Relaxed surfaces of Na4InGa3Sb14Bi2 (Pm)

Miller indices refer to the conventional cell with roughly a = 10.2 Å, b = 4.2 Å, c = 17.2 Å, beta = 90.0°. A slab's termination, or an adsorbate's site, needn't be the most stable one. Unless it was free, the lattice is the bulk crystal's, which may come from another functional.

A (001) slab (2 Bi, 3 Ga, 1 In, 4 Na and 14 Sb atoms), relaxed in r2SCAN+rVV10 with the first 12 atoms held:
24
Lattice="4.2159 0 0 0 10.2854 0 0 0 31.4115" pbc="T T F"
Sb 0 1.136 11.963
Sb 2.108 3.036 12.47
Sb 2.108 8.136 12.908
Sb 0 6.205 13.264
In 0 0.587 14.751
Sb 2.108 9.2 15.55
Na 2.108 6.056 16.025
Bi 0 3.165 16.103
Sb 2.108 2.299 17.961
Na 0 9.573 18.106
Sb 0 6.143 18.61
Ga 2.108 4.638 19.271
Bi 2.108 7.992 7.384
Na 0 5.412 7.605
Sb 0 8.111 9.438
Na 2.108 0.358 9.567
Sb 2.108 4.202 9.88
Ga 0 5.703 10.631
Sb 2.108 9.144 20.644
Sb 0 7.27 21.209
Sb 0 2.323 21.406
Sb 2.108 4.202 21.934
Ga 2.108 0.025 22.999
Sb 0 1.151 24.068

A (101) slab (4 Bi, 6 Ga, 2 In, 8 Na and 28 Sb atoms), relaxed in r2SCAN+rVV10 with the first 22 atoms held:
48
Lattice="4.2159 0 0 0 20.0066 0 0 0 31.4174" pbc="T T F"
Ga 2.108 9.008 11.907
Sb 0 5.447 12.129
Sb 0 1.09 12.49
Sb 0 12.026 13.244
Sb 0 9.199 13.523
Na 2.108 18.651 13.781
Sb 2.108 2.387 13.963
Ga 2.108 15.138 14.232
Na 2.108 6.92 14.679
Sb 2.108 12.605 15.119
Sb 0 16.478 15.183
Sb 2.108 0.667 16.234
Sb 0 4.886 16.297
Na 0 10.36 16.576
In 0 2.212 17.258
Sb 0 14.892 17.534
Sb 2.108 8.249 17.943
Na 0 18.673 17.867
Sb 2.108 5.427 18.187
Sb 2.108 16.269 18.929
Bi 2.108 11.937 19.293
Ga 0 8.431 19.582
Sb 0 19.551 7.309
Na 0 5.344 8.419
Na 0 12.63 8.379
Sb 0 9.323 8.515
Sb 2.108 15.057 8.541
In 0 16.97 8.508
Sb 2.108 2.959 9.109
Sb 2.108 0.115 9.189
Sb 2.108 10.698 9.882
Bi 2.108 6.711 10.492
Ga 0 3.128 10.77
Bi 0 17.492 11.438
Sb 2.108 15.452 11.458
Sb 2.108 0.203 20.21
Bi 0 2.268 20.275
Ga 2.108 14.316 20.744
Sb 0 10.677 20.948
Sb 0 6.447 21.379
Sb 0 17.365 22.161
Sb 0 14.525 22.376
Sb 2.108 7.744 22.788
Ga 2.108 0.405 22.924
Na 2.108 12.04 22.934
Na 2.108 4.466 23.2
Sb 0 1.991 23.392
Sb 2.108 17.972 24.014

A (10-3) slab (6 Bi, 9 Ga, 3 In, 12 Na and 42 Sb atoms), relaxed in r2SCAN+rVV10 with the first 30 atoms held:
72
Lattice="4.2159 0 0 0 35.3142 0 0 0 29.7076" pbc="T T F"
Sb 2.108 8.679 11.877
Ga 0 7.036 12.006
Na 0 26.4 12.299
Na 2.108 30.484 12.409
Ga 2.108 14.688 12.829
Sb 0 13.067 12.968
Sb 0 17.865 13.531
Sb 0 1.444 13.568
Ga 2.108 21.157 13.882
Sb 2.108 23.838 13.89
Na 0 9.979 14.031
Sb 2.108 34.851 14.048
Sb 0 5.592 14.262
Sb 2.108 27.967 14.352
Sb 2.108 16.426 14.862
Sb 0 31.696 14.894
Sb 0 20.163 15.191
Bi 2.108 7.213 15.52
Na 2.108 2.995 15.652
Sb 0 13.256 15.802
Bi 0 23.985 15.935
In 0 26.895 15.863
Sb 2.108 30.182 16.144
Sb 2.108 11.363 16.321
Sb 2.108 35.005 16.876
Ga 0 33.362 17.005
Na 0 17.411 17.299
Na 2.108 21.496 17.408
Ga 2.108 5.7 17.828
Sb 0 4.078 17.968
Na 2.108 4.399 7.871
Sb 0 21.754 7.908
Sb 0 10.728 8.349
Ga 2.108 23.273 8.261
Sb 0 26.853 8.281
Sb 2.108 32.849 8.78
Sb 0 14.31 8.93
Sb 2.108 8.936 9.021
Ga 2.108 30.249 9.17
Sb 2.108 1.636 9.277
Na 0 18.368 9.747
Sb 2.108 25.453 9.709
Sb 0 5.332 9.981
Sb 0 28.992 10.164
Bi 2.108 15.781 10.302
Na 2.108 11.945 10.697
In 0 0.599 10.809
Sb 0 22.161 10.759
Bi 0 32.947 10.841
Sb 2.108 3.757 11.181
Sb 2.108 20.254 11.37
Sb 0 8.97 18.488
Sb 0 27.769 18.565
Ga 2.108 12.198 18.909
Na 0 0.958 19.032
Sb 2.108 14.907 19.021
Sb 2.108 25.834 19.059
Sb 2.108 18.906 19.169
Sb 0 32.318 19.455
Sb 2.108 7.485 19.792
Na 2.108 29.916 19.843
Sb 0 22.422 19.959
Sb 0 11.234 20.216
Sb 0 3.893 20.833
In 0 17.9 20.776
Bi 2.108 33.825 20.79
Bi 0 14.948 21.061
Sb 2.108 20.834 21.236
Sb 2.108 2.095 21.486
Ga 0 24.527 21.483
Na 0 8.625 21.833
Sb 2.108 26.042 21.929

A (100) slab (4 Bi, 6 Ga, 2 In, 8 Na and 28 Sb atoms), relaxed in r2SCAN+rVV10 with the first 28 atoms held:
48
Lattice="4.2159 0 0 0 17.164 0 0 0 35.2295" pbc="T T F"
Ga 0 6.37 12.05
Na 2.108 0.954 12.329
Sb 0 15.533 12.415
Sb 0 3.715 12.479
Bi 2.108 9.525 13.605
Sb 0 12.965 13.615
Sb 2.108 4.07 14.409
Sb 0 7.638 14.409
Sb 2.108 1.428 15.473
Sb 2.108 13.428 15.519
Na 0 16.036 15.844
Ga 2.108 10.807 16.049
In 0 2.226 17.145
Na 2.108 7.59 17.354
Sb 0 10.14 17.534
Sb 0 5.014 17.695
Sb 0 12.708 18.747
Sb 2.108 16.179 18.856
Sb 2.108 4.506 19.595
Bi 0 0.874 19.722
Na 0 9.566 20.749
Sb 2.108 12.24 20.653
Sb 2.108 7.052 20.837
Ga 2.108 14.869 21.195
Ga 0 6.366 22.335
Na 2.108 0.951 22.614
Sb 0 15.53 22.7
Sb 0 3.711 22.764
Sb 0 3.425 7.974
Sb 2.108 16.312 8.432
Sb 0 12.183 8.756
Bi 0 0.876 9.547
Sb 2.108 4.089 9.821
Na 0 9.358 10.277
Sb 2.108 6.878 10.446
Sb 2.108 12.334 10.609
Ga 2.108 15.047 10.824
Bi 2.108 9.598 23.98
Sb 0 13.001 24.01
Sb 2.108 4.094 24.707
Sb 0 7.655 24.66
Na 0 16.297 25.758
Sb 2.108 13.451 25.911
Sb 2.108 1.587 26.047
Ga 2.108 10.837 26.589
Na 2.108 7.564 27.199
In 0 3.426 27.326
Sb 0 9.992 27.897

A (103) slab (6 Bi, 9 Ga, 3 In, 12 Na and 42 Sb atoms), relaxed in r2SCAN+rVV10 with the first 30 atoms held:
72
Lattice="4.2159 0 0 0 35.3032 0 0 0 29.7444" pbc="T T F"
Sb 2.108 26.061 11.882
In 0 27.911 11.996
Na 0 8.312 12.333
Na 2.108 4.384 12.411
Ga 2.108 20.266 12.915
Sb 0 21.902 13.069
Sb 0 33.543 13.429
Sb 0 17.077 13.615
Bi 2.108 11.035 13.898
Ga 2.108 13.795 13.966
Sb 2.108 0.1 14.056
Na 0 25.144 14.296
Bi 0 29.506 14.431
Sb 2.108 7.167 14.573
Sb 0 3.431 14.828
Sb 2.108 18.515 14.95
Sb 0 14.768 15.27
Sb 2.108 27.846 15.635
Na 2.108 32.071 15.769
Ga 0 8.143 15.901
Sb 0 10.821 15.938
Sb 0 21.704 15.898
Sb 2.108 4.845 16.195
Sb 2.108 23.593 16.418
Sb 2.108 35.049 16.883
In 0 1.595 16.997
Na 0 17.3 17.334
Na 2.108 13.372 17.411
Ga 2.108 29.254 17.916
Sb 0 30.89 18.07
Na 2.108 31.007 7.856
Sb 0 13.008 8.023
Sb 0 7.856 8.439
Ga 2.108 11.49 8.42
Sb 0 24.04 8.377
Bi 2.108 1.999 8.786
Bi 0 20.541 9.014
Sb 2.108 25.838 9.031
Ga 2.108 4.743 9.142
Sb 2.108 33.549 9.54
Sb 2.108 9.312 9.84
Sb 0 29.782 9.86
Na 0 16.723 10.053
Sb 0 5.787 10.364
Sb 2.108 19.173 10.483
Sb 0 1.869 10.827
Na 2.108 22.945 10.813
Sb 0 12.719 10.882
Ga 0 34.46 10.878
Sb 2.108 31.239 11.205
Sb 2.108 14.641 11.435
Sb 0 7.111 18.366
Sb 0 25.943 18.562
Bi 2.108 19.971 18.961
Ga 2.108 22.774 19.002
Sb 2.108 8.983 19.069
Na 0 34.15 19.24
Sb 2.108 16.004 19.539
Bi 0 2.728 19.697
Sb 2.108 27.439 19.854
Sb 0 12.501 20.096
Na 2.108 5.347 20.174
Sb 0 23.7 20.321
Ga 0 17.215 20.604
Sb 0 31.144 20.921
Sb 2.108 1.206 21
Sb 0 19.821 21.011
Sb 2.108 13.942 21.487
In 0 10.169 21.616
Sb 2.108 32.939 21.57
Sb 2.108 8.394 21.905
Na 0 26.339 21.909

A (103) slab (6 Bi, 9 Ga, 3 In, 12 Na and 42 Sb atoms), relaxed in r2SCAN+rVV10 with the first 30 atoms held:
72
Lattice="4.2159 0 0 0 35.3032 0 0 0 29.7444" pbc="T T F"
Sb 2.108 26.061 11.882
In 0 27.911 11.996
Na 0 8.312 12.333
Na 2.108 4.384 12.411
Ga 2.108 20.266 12.915
Sb 0 21.902 13.069
Sb 0 33.543 13.429
Sb 0 17.077 13.615
Bi 2.108 11.035 13.898
Ga 2.108 13.795 13.966
Sb 2.108 0.1 14.056
Na 0 25.144 14.296
Bi 0 29.506 14.431
Sb 2.108 7.167 14.573
Sb 0 3.431 14.828
Sb 2.108 18.515 14.95
Sb 0 14.768 15.27
Sb 2.108 27.846 15.635
Na 2.108 32.071 15.769
Ga 0 8.143 15.901
Sb 0 10.821 15.938
Sb 0 21.704 15.898
Sb 2.108 4.845 16.195
Sb 2.108 23.593 16.418
Sb 2.108 35.049 16.883
In 0 1.595 16.997
Na 0 17.3 17.334
Na 2.108 13.372 17.411
Ga 2.108 29.254 17.916
Sb 0 30.89 18.07
Na 2.108 31.003 7.853
Sb 0 13.053 8.019
Sb 0 7.955 8.432
Ga 2.108 11.541 8.415
Sb 0 24.065 8.352
Bi 2.108 1.97 8.785
Bi 0 20.593 9.034
Sb 2.108 25.861 9.025
Ga 2.108 4.703 9.12
Sb 2.108 33.547 9.537
Sb 2.108 9.368 9.861
Sb 0 29.772 9.851
Na 0 16.747 10.067
Sb 0 5.808 10.284
Sb 2.108 19.186 10.476
Sb 0 1.87 10.831
Na 2.108 22.965 10.813
Sb 0 12.739 10.877
Ga 0 34.455 10.882
Sb 2.108 31.23 11.196
Sb 2.108 14.662 11.447
Sb 0 7.092 18.354
Sb 0 25.964 18.574
Bi 2.108 19.991 18.971
Ga 2.108 22.799 19.006
Sb 2.108 8.97 19.056
Na 0 34.112 19.274
Sb 2.108 16.02 19.565
Bi 0 2.759 19.683
Sb 2.108 27.457 19.87
Sb 0 12.523 20.09
Na 2.108 5.35 20.182
Sb 0 23.719 20.331
Ga 0 17.262 20.593
Sb 0 31.048 20.932
Sb 2.108 1.209 20.959
Sb 0 19.854 21.029
Sb 2.108 13.942 21.502
In 0 10.166 21.572
Sb 2.108 32.839 21.595
Sb 2.108 8.402 21.899
Na 0 26.366 21.925

A (10-1) slab (4 Bi, 6 Ga, 2 In, 8 Na and 28 Sb atoms), relaxed in r2SCAN+rVV10 with the first 22 atoms held:
48
Lattice="4.2159 0 0 0 20.0131 0 0 0 31.2798" pbc="T T F"
Ga 2.108 15.661 11.798
Bi 0 19.136 12.164
Sb 0 3.716 12.553
Sb 0 12.633 13.139
Sb 0 15.454 13.429
Na 2.108 6.102 13.583
Sb 2.108 2.304 13.921
Ga 2.108 9.531 14.118
Na 2.108 17.716 14.684
Sb 0 8.196 15.049
Sb 2.108 12.053 15.01
Sb 0 20.007 16.231
Sb 2.108 3.85 16.295
Na 0 14.122 16.629
Ga 0 2.491 17.228
Sb 0 9.775 17.409
Na 0 6.052 17.512
Sb 2.108 16.506 17.624
Sb 2.108 19.319 18.07
Sb 2.108 8.395 18.804
Sb 2.108 12.698 19.287
In 0 16.332 19.469
Sb 0 5.372 7.331
Sb 2.108 9.354 8.145
Na 0 11.848 8.182
Na 0 19.179 8.428
Ga 0 7.752 8.535
Sb 0 15.165 8.493
Sb 2.108 1.81 8.758
Sb 2.108 4.64 9.144
Sb 2.108 13.823 9.869
Sb 2.108 17.933 10.477
In 0 1.628 10.624
Sb 0 7.488 11.24
Bi 2.108 9.543 11.26
Sb 0 2.783 19.97
Bi 2.108 4.824 20.021
Ga 2.108 10.354 20.603
Bi 0 13.908 20.982
Sb 0 18.209 21.554
Sb 0 7.277 22.159
Sb 0 10.118 22.254
Ga 2.108 4.272 22.769
Sb 0 2.601 22.892
Sb 2.108 16.838 22.928
Na 2.108 12.438 23.004
Na 2.108 0.103 23.098
Sb 2.108 6.639 24.008

A (10-1) slab (4 Bi, 6 Ga, 2 In, 8 Na and 28 Sb atoms), relaxed in r2SCAN+rVV10 with the first 22 atoms held:
48
Lattice="4.2159 0 0 0 20.0131 0 0 0 31.2798" pbc="T T F"
Ga 2.108 15.661 11.798
Bi 0 19.136 12.164
Sb 0 3.716 12.553
Sb 0 12.633 13.139
Sb 0 15.454 13.429
Na 2.108 6.102 13.583
Sb 2.108 2.304 13.921
Ga 2.108 9.531 14.118
Na 2.108 17.716 14.684
Sb 0 8.196 15.049
Sb 2.108 12.053 15.01
Sb 0 20.007 16.231
Sb 2.108 3.85 16.295
Na 0 14.122 16.629
Ga 0 2.491 17.228
Sb 0 9.775 17.409
Na 0 6.052 17.512
Sb 2.108 16.506 17.624
Sb 2.108 19.319 18.07
Sb 2.108 8.395 18.804
Sb 2.108 12.698 19.287
In 0 16.332 19.469
Sb 0 5.369 7.332
Sb 2.108 9.345 8.108
Na 0 11.805 8.196
Na 0 19.209 8.428
Ga 0 7.754 8.526
Sb 0 15.152 8.543
Sb 2.108 1.811 8.75
Sb 2.108 4.64 9.147
Sb 2.108 13.79 9.893
Sb 2.108 17.932 10.474
In 0 1.633 10.626
Sb 0 7.503 11.235
Bi 2.108 9.559 11.26
Sb 0 2.718 19.986
Bi 2.108 4.764 20.018
Ga 2.108 10.349 20.601
Bi 0 13.907 20.984
Sb 0 18.275 21.507
Sb 0 7.267 22.146
Sb 0 10.106 22.25
Ga 2.108 4.273 22.777
Sb 2.108 16.879 22.844
Sb 0 2.625 22.956
Na 2.108 12.386 23.012
Na 2.108 0.168 23.095
Sb 2.108 6.646 24.001

A (10-2) slab (4 Bi, 6 Ga, 2 In, 8 Na and 28 Sb atoms), relaxed in r2SCAN+rVV10 with the first 17 atoms held:
48
Lattice="4.2159 0 0 0 26.7959 0 0 0 28.9427" pbc="T T F"
Sb 0 21.033 12.193
Bi 0 24.926 12.21
Sb 2.108 17.3 12.566
Na 0 10.811 12.953
Sb 0 6.544 13.998
Sb 0 2.34 14.09
Sb 0 14.36 14.082
Na 2.108 22.755 14.122
Na 0 18.722 14.777
Sb 2.108 0.555 14.917
Bi 2.108 8.371 14.931
Sb 2.108 12.598 14.944
Na 2.108 4.252 15.848
Sb 0 24.409 16.338
Sb 2.108 20.645 16.5
Sb 2.108 16.502 16.817
Ga 2.108 13.867 17.31
Sb 0 13.806 7.147
Sb 0 10.58 7.225
Na 2.108 4.261 7.972
Bi 2.108 15.569 8.137
Sb 2.108 8.947 8.279
Na 2.108 12.12 9.451
Sb 2.108 1.81 9.875
Sb 0 5.58 9.861
Sb 2.108 24.546 10.181
Ga 2.108 15.173 10.886
Sb 0 18.431 10.955
Ga 2.108 22.045 10.968
Sb 2.108 9.218 11.126
Sb 2.108 4.255 11.353
Sb 0 13.64 11.379
In 0 1.015 11.539
Ga 0 7.641 11.55
Ga 2.108 7.227 17.434
Sb 0 10.606 17.46
Sb 2.108 1.369 17.729
Ga 0 26.617 17.683
Sb 0 5.711 17.904
Sb 2.108 23.107 17.917
In 0 19.811 18.179
Sb 0 13.141 18.774
Bi 0 16.923 18.822
Sb 2.108 9.38 19.012
Na 0 3.178 19.794
Sb 0 6.372 20.718
Na 0 10.801 20.834
Sb 2.108 4.756 21.744

A (010) slab (12 Bi, 18 Ga, 6 In, 24 Na and 84 Sb atoms), relaxed in r2SCAN+rVV10 with the first 72 atoms held:
144
Lattice="10.2854 0 0 0.0127 34.328 0 0 0 27.4678" pbc="T T F"
Sb 2.299 0.984 11.626
Ga 4.638 2.293 11.626
Sb 9.249 3.736 11.626
Sb 4.098 4.922 11.626
Ga 9.78 6.358 11.626
Bi 7.336 7.64 11.626
Na 0.8 9.574 11.626
Sb 4.283 10.11 11.626
Sb 3.043 12.657 11.626
Sb 8.142 13.094 11.626
Sb 9.207 15.737 11.626
Na 6.063 16.211 11.626
Sb 2.306 18.148 11.626
Ga 4.645 19.457 11.626
Sb 9.255 20.9 11.626
Sb 4.104 22.086 11.626
Ga 9.786 23.522 11.626
Bi 7.342 24.804 11.626
Na 0.806 26.738 11.626
Sb 4.29 27.274 11.626
Sb 3.049 29.821 11.626
Sb 8.149 30.258 11.626
Sb 9.213 32.901 11.626
Na 6.069 33.375 11.626
Na 9.573 1.128 13.734
Sb 6.143 1.632 13.734
Sb 7.345 4.201 13.734
Sb 2.192 4.455 13.734
Sb 0.98 7.024 13.734
Na 4.195 7.596 13.734
Sb 8.141 9.526 13.734
Ga 5.782 10.796 13.734
Sb 1.143 12.149 13.734
Sb 6.212 13.45 13.734
In 0.593 14.937 13.734
Bi 3.171 16.289 13.734
Na 9.579 18.292 13.734
Sb 6.15 18.796 13.734
Sb 7.351 21.365 13.734
Sb 2.198 21.619 13.734
Sb 0.986 24.188 13.734
Na 4.201 24.76 13.734
Sb 8.147 26.69 13.734
Ga 5.788 27.96 13.734
Sb 1.149 29.313 13.734
Sb 6.218 30.614 13.734
In 0.599 32.102 13.734
Bi 3.177 33.453 13.734
Sb 2.299 0.984 15.842
Ga 4.638 2.293 15.842
Sb 9.249 3.736 15.842
Sb 4.098 4.922 15.842
Ga 9.78 6.358 15.842
Bi 7.336 7.64 15.842
Na 0.8 9.574 15.842
Sb 4.283 10.11 15.842
Sb 3.043 12.657 15.842
Sb 8.142 13.094 15.842
Sb 9.207 15.737 15.842
Na 6.063 16.211 15.842
Sb 2.306 18.148 15.842
Ga 4.645 19.457 15.842
Sb 9.255 20.9 15.842
Sb 4.104 22.086 15.842
Ga 9.786 23.522 15.842
Bi 7.342 24.804 15.842
Na 0.806 26.738 15.842
Sb 4.29 27.274 15.842
Sb 3.049 29.821 15.842
Sb 8.149 30.258 15.842
Sb 9.213 32.901 15.842
Na 6.069 33.375 15.842
Sb 9.504 32.702 6.975
Sb 1.797 18.719 7.127
Bi 6.867 24.252 7.08
Sb 9.469 20.213 7.179
Sb 4.23 22.594 7.181
Sb 8.552 30.061 7.355
Sb 3.85 27.334 7.548
Na 0.727 26.84 7.604
Ga 9.151 22.814 7.826
Na 6.511 33.277 7.819
Ga 4.061 20.026 7.86
Sb 2.789 29.681 8.545
Bi 2.844 16.747 9.093
Sb 7.809 26.202 9.074
Sb 5.857 18.669 9.317
Sb 0.661 24.175 9.297
Sb 6.447 30.407 9.341
Sb 0.855 7.094 9.437
Sb 7.594 20.961 9.357
Sb 2.408 21.912 9.379
Ga 5.685 27.845 9.377
In 0.578 32.198 9.387
Na 9.28 0.938 9.473
Sb 1.21 12.002 9.546
Sb 0.103 29.257 9.46
Sb 6.124 1.605 9.562
Sb 8.225 9.473 9.555
Na 4.212 24.848 9.594
Na 3.966 7.613 9.772
In 0.786 14.721 9.797
Na 9.874 18.263 9.8
Sb 7.027 4.205 9.909
Sb 5.899 13.54 9.887
Bi 3.307 33.158 9.929
Sb 1.702 4.548 10.061
Ga 6.214 10.961 10.059
Sb 1.708 21.712 17.407
Ga 6.22 28.125 17.409
Bi 3.301 15.994 17.539
Sb 7.033 21.369 17.559
Sb 5.905 30.704 17.581
Na 9.868 1.099 17.668
Na 3.972 24.777 17.696
In 0.792 31.885 17.671
Na 4.206 7.684 17.873
Sb 6.13 18.769 17.906
Sb 8.232 26.637 17.913
Sb 1.217 29.166 17.922
Sb 0.097 12.093 18.008
Na 9.286 18.102 17.994
Sb 0.862 24.258 18.03
Sb 7.588 3.797 18.111
Sb 2.402 4.747 18.089
Ga 5.679 10.681 18.091
Sb 6.441 13.243 18.127
In 0.572 15.034 18.081
Sb 5.851 1.505 18.151
Sb 0.655 7.011 18.171
Sb 7.802 9.038 18.393
Bi 2.85 33.911 18.375
Sb 2.783 12.517 18.923
Ga 4.055 2.862 19.607
Ga 9.145 5.65 19.641
Na 6.505 16.113 19.648
Na 0.721 9.676 19.864
Sb 3.844 10.17 19.92
Sb 8.546 12.897 20.113
Sb 1.791 1.555 20.341
Sb 9.463 3.049 20.289
Sb 4.224 5.43 20.287
Bi 6.86 7.088 20.388
Sb 9.498 15.538 20.492

A (010) slab (12 Bi, 18 Ga, 6 In, 24 Na and 84 Sb atoms), relaxed in r2SCAN+rVV10 with the first 72 atoms held:
144
Lattice="10.2854 0 0 0.0127 34.328 0 0 0 27.4678" pbc="T T F"
Sb 2.299 0.984 11.626
Ga 4.638 2.293 11.626
Sb 9.249 3.736 11.626
Sb 4.098 4.922 11.626
Ga 9.78 6.358 11.626
Bi 7.336 7.64 11.626
Na 0.8 9.574 11.626
Sb 4.283 10.11 11.626
Sb 3.043 12.657 11.626
Sb 8.142 13.094 11.626
Sb 9.207 15.737 11.626
Na 6.063 16.211 11.626
Sb 2.306 18.148 11.626
Ga 4.645 19.457 11.626
Sb 9.255 20.9 11.626
Sb 4.104 22.086 11.626
Ga 9.786 23.522 11.626
Bi 7.342 24.804 11.626
Na 0.806 26.738 11.626
Sb 4.29 27.274 11.626
Sb 3.049 29.821 11.626
Sb 8.149 30.258 11.626
Sb 9.213 32.901 11.626
Na 6.069 33.375 11.626
Na 9.573 1.128 13.734
Sb 6.143 1.632 13.734
Sb 7.345 4.201 13.734
Sb 2.192 4.455 13.734
Sb 0.98 7.024 13.734
Na 4.195 7.596 13.734
Sb 8.141 9.526 13.734
Ga 5.782 10.796 13.734
Sb 1.143 12.149 13.734
Sb 6.212 13.45 13.734
In 0.593 14.937 13.734
Bi 3.171 16.289 13.734
Na 9.579 18.292 13.734
Sb 6.15 18.796 13.734
Sb 7.351 21.365 13.734
Sb 2.198 21.619 13.734
Sb 0.986 24.188 13.734
Na 4.201 24.76 13.734
Sb 8.147 26.69 13.734
Ga 5.788 27.96 13.734
Sb 1.149 29.313 13.734
Sb 6.218 30.614 13.734
In 0.599 32.102 13.734
Bi 3.177 33.453 13.734
Sb 2.299 0.984 15.842
Ga 4.638 2.293 15.842
Sb 9.249 3.736 15.842
Sb 4.098 4.922 15.842
Ga 9.78 6.358 15.842
Bi 7.336 7.64 15.842
Na 0.8 9.574 15.842
Sb 4.283 10.11 15.842
Sb 3.043 12.657 15.842
Sb 8.142 13.094 15.842
Sb 9.207 15.737 15.842
Na 6.063 16.211 15.842
Sb 2.306 18.148 15.842
Ga 4.645 19.457 15.842
Sb 9.255 20.9 15.842
Sb 4.104 22.086 15.842
Ga 9.786 23.522 15.842
Bi 7.342 24.804 15.842
Na 0.806 26.738 15.842
Sb 4.29 27.274 15.842
Sb 3.049 29.821 15.842
Sb 8.149 30.258 15.842
Sb 9.213 32.901 15.842
Na 6.069 33.375 15.842
Sb 9.44 32.721 7.017
Sb 1.805 18.714 7.119
Bi 6.868 24.248 7.085
Sb 9.479 20.218 7.173
Sb 4.229 22.585 7.185
Sb 8.553 30.061 7.393
Sb 3.859 27.34 7.532
Na 0.736 26.84 7.619
Ga 9.157 22.818 7.824
Na 6.419 33.288 7.843
Ga 4.066 20.017 7.858
Sb 2.801 29.686 8.54
Bi 2.846 16.746 9.094
Sb 7.808 26.203 9.074
Sb 5.86 18.666 9.318
Sb 7.602 20.954 9.349
Sb 0.665 24.173 9.3
Sb 0.863 7.08 9.445
Sb 2.404 21.905 9.381
Ga 5.683 27.839 9.378
Sb 6.434 30.407 9.35
In 0.578 32.204 9.39
Na 9.17 0.978 9.513
Sb 6.034 1.641 9.485
Sb 1.202 12 9.545
Sb 0.124 29.262 9.484
Sb 8.241 9.494 9.578
Na 4.187 24.849 9.588
Na 3.979 7.6 9.773
In 0.79 14.722 9.795
Na 9.886 18.268 9.797
Sb 7.058 4.204 9.854
Sb 5.933 13.552 9.851
Bi 3.299 33.146 9.929
Sb 1.723 4.53 10.047
Ga 6.216 10.977 10.068
Sb 1.729 21.694 17.421
Ga 6.222 28.141 17.4
Bi 3.293 15.982 17.539
Sb 7.065 21.368 17.614
Sb 5.939 30.716 17.617
Na 9.879 1.104 17.671
Na 3.986 24.764 17.694
In 0.796 31.886 17.673
Na 4.18 7.685 17.879
Sb 8.248 26.658 17.89
Sb 1.209 29.164 17.922
Sb 0.118 12.098 17.983
Na 9.177 18.142 17.954
Sb 6.04 18.805 17.982
Sb 0.869 24.244 18.023
Sb 7.596 3.79 18.119
Sb 2.398 4.741 18.087
Ga 5.677 10.675 18.09
Sb 6.428 13.243 18.117
In 0.571 15.04 18.078
Sb 5.853 1.502 18.15
Sb 0.659 7.009 18.168
Sb 7.802 9.039 18.394
Bi 2.852 33.91 18.374
Sb 2.795 12.522 18.928
Ga 4.06 2.853 19.609
Ga 9.15 5.654 19.644
Na 6.413 16.124 19.625
Na 0.73 9.676 19.849
Sb 3.852 10.176 19.935
Sb 8.546 12.897 20.075
Sb 1.798 1.55 20.348
Sb 9.473 3.054 20.295
Sb 4.223 5.421 20.283
Bi 6.861 7.084 20.383
Sb 9.434 15.557 20.451
